Relaxed surfaces of ScTiN2 (I41/amd)

Miller indices refer to the conventional cell with roughly a = 4.3 Å, c = 8.7 Å. A slab's termination, or an adsorbate's site, needn't be the most stable one. Unless it was free, the lattice is the bulk crystal's, which may come from another functional.

A (100) slab (20 N, 10 Sc and 10 Ti atoms), relaxed in r2SCAN:
40
Lattice="4.354 0 0 0 8.7089 0 0 0 23.608" pbc="T T F"
N 0 2.245 7.476
Sc 2.177 2.205 7.453
N 2.177 4.429 7.451
N 0 6.458 7.451
N 2.177 8.641 7.476
Sc 0 8.681 7.453
Ti 0 4.387 7.639
Ti 2.177 6.499 7.639
N 0 0.037 9.582
Ti 2.177 0.026 9.649
N 2.177 2.14 9.582
Ti 0 2.151 9.649
N 0 4.322 9.61
N 2.177 6.564 9.61
Sc 2.177 4.326 9.67
Sc 0 6.56 9.67
Sc 0 0.015 11.804
N 0 2.203 11.804
Sc 2.177 2.162 11.804
Ti 0 4.341 11.804
N 2.177 4.391 11.804
N 0 6.496 11.804
Ti 2.177 6.545 11.804
N 2.177 8.683 11.804
Sc 2.177 4.326 13.938
Sc 0 6.56 13.938
N 0 0.037 14.026
Ti 2.177 0.026 13.959
N 2.177 2.14 14.026
Ti 0 2.151 13.959
N 0 4.322 13.998
N 2.177 6.564 13.998
Ti 0 4.387 15.969
Ti 2.177 6.499 15.969
N 0 2.245 16.132
N 2.177 8.641 16.132
Sc 2.177 2.205 16.155
N 2.177 4.429 16.157
N 0 6.458 16.157
Sc 0 8.681 16.155

A (001) slab (12 N, 6 Sc and 6 Ti atoms), relaxed in r2SCAN:
24
Lattice="4.354 0 0 0 4.354 0 0 0 25.8661" pbc="T T F"
Sc 0 0 7.491
N 2.177 0 7.513
N 0 2.177 7.467
Ti 2.177 2.177 7.644
N 2.177 2.177 9.617
N 0 0 9.672
Ti 2.177 0 9.654
Sc 0 2.177 9.694
Ti 0 0 11.849
N 2.177 0 11.812
Sc 2.177 2.177 11.845
N 0 2.177 11.893
N 0 0 13.973
Sc 2.177 0 14.021
Ti 0 2.177 14.017
N 2.177 2.177 14.054
Sc 0 0 16.172
N 2.177 0 16.25
N 0 2.177 16.195
Ti 2.177 2.177 16.213
Ti 2.177 0 18.222
N 0 0 18.399
Sc 0 2.177 18.375
N 2.177 2.177 18.353
